Relaxed structures: C2/m MnPS3(001) on R-3m Al4C3(0001)

1 cell of MnPS3(001) on 3 of Al4C3(0001), with [100] along [10-10]; the film is strained by −4.3% and −4.3% in the plane and +4.7% along its normal. The learned potential PET-MAD placed the film on the substrate, for up to three pairs of terminations. DFT then relaxed up to 6 Å on each side of the interface, with the rest of the substrate held and the rest of the film rigid, and the same atoms of each slab alone.

The interface (36 Al, 27 C, 6 Mn, 6 P and 18 S atoms), relaxed in r2SCAN+rVV10:
93
Lattice="0 5.7685 0 -4.9956 -2.8842 0 0 0 56" pbc="T T F"
Al -3.332 1.918 6.63
Al -0.002 1.918 6.63
Al -1.667 4.802 6.63
C -3.332 -0.005 6.867
C -1.667 2.879 6.867
C -0.002 5.763 6.867
Al -3.329 -0.004 8.809
Al -4.994 2.881 8.809
Al -1.663 2.881 8.809
C -3.33 1.919 9.816
C 0 1.919 9.816
C -1.665 4.804 9.816
Al -4.994 0.957 10.797
Al -1.664 0.957 10.797
Al -3.329 3.841 10.797
C -3.33 -1.923 12.706
C -1.665 0.961 12.706
C 0 3.846 12.706
Al -1.665 -0.961 13.043
Al -3.33 1.923 13.043
Al 0 1.923 13.043
Al -3.33 -1.923 14.862
Al -1.665 0.961 14.862
Al 0 3.846 14.862
C -1.665 -0.961 15.199
C -3.33 1.923 15.199
C 0 1.923 15.199
Al -1.665 -0.961 17.111
Al -3.33 1.923 17.111
Al 0 1.923 17.111
C -3.33 -1.923 18.102
C -1.665 0.961 18.102
C 0 3.846 18.102
Al -3.33 0 19.093
Al 0 0 19.093
Al -1.665 2.884 19.093
C -3.33 0 21.006
C 0 0 21.006
C -1.665 2.884 21.006
Al -3.33 -1.923 21.343
Al -1.665 0.961 21.343
Al 0 3.846 21.343
Al -3.33 0 23.161
Al 0 0 23.161
Al -1.665 2.884 23.161
C -3.33 -1.923 23.499
C -1.665 0.961 23.499
C 0 3.846 23.499
Al -3.331 -1.921 25.412
Al -1.666 0.964 25.412
Al 0 3.848 25.412
C -3.331 0.003 26.395
C 0 0.003 26.395
C -1.665 2.887 26.395
Al -1.666 -0.958 27.4
Al -3.331 1.927 27.4
Al -0.001 1.926 27.4
C -1.665 -0.956 29.332
C -3.332 1.927 29.332
C -0.002 1.929 29.332
Al -3.333 0.005 29.598
Al -0.003 0.009 29.598
Al -1.671 2.89 29.598
S -3.316 0.003 32.428
S -0.001 0.032 32.428
S -1.682 2.887 32.426
P -0.001 3.858 32.976
Mn -3.329 -1.912 34.102
Mn -1.669 0.974 34.102
P -0.001 3.861 35.207
S -1.675 -0.943 35.759
S -3.322 1.941 35.762
S -0.001 1.925 35.753
S -3.373 -1.865 39.074
S -1.624 1.02 39.074
S 0 3.831 39.082
P 0 1.954 39.618
Mn -1.67 -0.927 40.767
Mn -3.327 1.957 40.767
P 0 1.96 41.916
S -3.373 0.01 42.46
S 0 0.083 42.452
S -1.624 2.895 42.46
S -1.624 -0.883 45.877
S 0 1.929 45.885
S -3.373 2.002 45.877
P 0 0.052 46.421
Mn -3.327 0.055 47.57
Mn -1.67 2.939 47.57
P 0 0.058 48.719
S -3.373 -1.892 49.264
S -1.624 0.992 49.264
S 0 3.949 49.255

The strained slab of C2/m MnPS3(001) alone (6 Mn, 6 P and 18 S atoms), relaxed in r2SCAN+rVV10:
30
Lattice="0 5.7685 0 -4.9956 -2.8842 0 0 0 30.24" pbc="T T F"
S -3.325 0.01 6.661
S -0.001 0.021 6.662
S -1.672 2.894 6.661
P -0.001 3.86 7.225
Mn -3.329 -1.91 8.333
Mn -1.669 0.974 8.333
P -0.001 3.861 9.448
S -1.674 -0.943 10.01
S -3.324 1.941 10.01
S -0.001 1.927 10.004
S -3.373 -1.865 13.427
S -1.624 1.02 13.427
S -0.001 3.832 13.435
P -0.001 1.955 13.971
Mn -1.67 -0.927 15.12
Mn -3.327 1.957 15.12
P -0.001 1.96 16.269
S -3.373 0.011 16.813
S -0.001 0.083 16.805
S -1.624 2.895 16.813
S -1.624 -0.882 20.23
S -0.001 1.929 20.238
S -3.373 2.002 20.23
P -0.001 0.052 20.774
Mn -3.327 0.055 21.923
Mn -1.67 2.939 21.923
P -0.001 0.058 23.072
S -3.373 -1.892 23.617
S -1.624 0.993 23.617
S -0.001 3.949 23.608
